Ag2CoSiTe4 (I-42m)

Ag2CoSiTe4 was modelled from Ag2ZnSiTe4 (I-42m; itself a constructed crystal) by replacing Zn by Co.

Method
The geometry is from r2SCAN (VASP, 500 eV cutoff) under symmetry constraints. Single-point runs followed with r2SCAN-L (VASP). Values from PBEsol (VASP) and the machine-learned potential MACE-MPA-0 follow a separate relaxation.

Computing times, on virtual CPUs of a shared Intel Xeon server
Method | k-points | One run
r2SCAN (VASP) | 9×9×9 | not given
r2SCAN (GPAW) | 9×9×9 | 17 min on 8 CPUs
PBEsol (VASP) | 9×9×9 | not given
r2SCAN-L (VASP) | 9×9×9 | not given
HSE06 (VASP) | 8×8×8 | not given
MACE-MPA-0 | n/a | under 1 s on 1 CPU
PBEsol+DMFT (w2dynamics) | 6×6×6 | not given
One run is the wall time to compute the 8-atom cell from scratch, at fixed geometry with those k-points, plus any analysis of its bands, orbitals and charges, which differs between methods. HSE06 (VASP) takes its exact exchange from every second k-point along each axis. DMFT's k-points and times are for primitive cells, which can have fewer atoms, and one run covers its bands and all the iterations of its loop.

r2SCAN tends to overstate a metal's moments. r2SCAN-L is an orbital-free form of r2SCAN, which takes the density's Laplacian in place of the kinetic energy density. The density of states is a broadened average over interpolated bands, and can be 20% or more from the value at the Fermi level itself. The spins were started parallel, and another order may lie lower.

Structure
The crystal is tetragonal (I-42m). Its primitive cell in fractional coordinates:
a, b, c = 7.712, 7.712, 7.712 Å; α, β, γ = 133.94°, 133.94°, 67.18°
Si 0.5 0.5 0
Co 0 0 0
Ag 0.25 0.75 0.5
Ag 0.75 0.25 0.5
Te 0.1402 0.6321 0
Te 0.3679 0.3679 0.5081
Te 0.6321 0.1402 0
Te 0.8598 0.8598 0.4919

Stability
At 0 K, MACE-MPA-0 finds no imaginary vibration in a supercell of 64 atoms.

Properties
Property | Method and value
Formation energy (eV/atom) | r2SCAN gives −0.066, PBEsol gives 0.064, MACE-MPA-0 gives −0.026
Spin moment per atom (μB) | r2SCAN gives 0.37, PBEsol gives 0.23, r2SCAN-L gives 0.37
Volume per atom (Å³) | r2SCAN gives 29.24, PBEsol gives 27.45, MACE-MPA-0 gives 29.07
Bulk modulus (GPa) | MACE-MPA-0 gives 41
Density of states at E_F (states/eV per atom) | r2SCAN gives 0.21, PBEsol gives 0.70, r2SCAN-L gives 0.31

It has no band gap in r2SCAN, and the states at the Fermi level are mainly Co d. Dynamical mean-field theory (PBEsol+DMFT in w2dynamics; U = 7.3 eV and J = 0.88 eV on Co d; a static U of 2 eV on Te p) describes the paramagnet at 600 K. Such results depend on U and J, and some true Mott insulators stay metals. The paramagnet is a bad metal, in which d electrons of Co scatter too strongly to form quasiparticles, so it has no mass enhancement. It has unscreened d moments of up to 1.9 μB.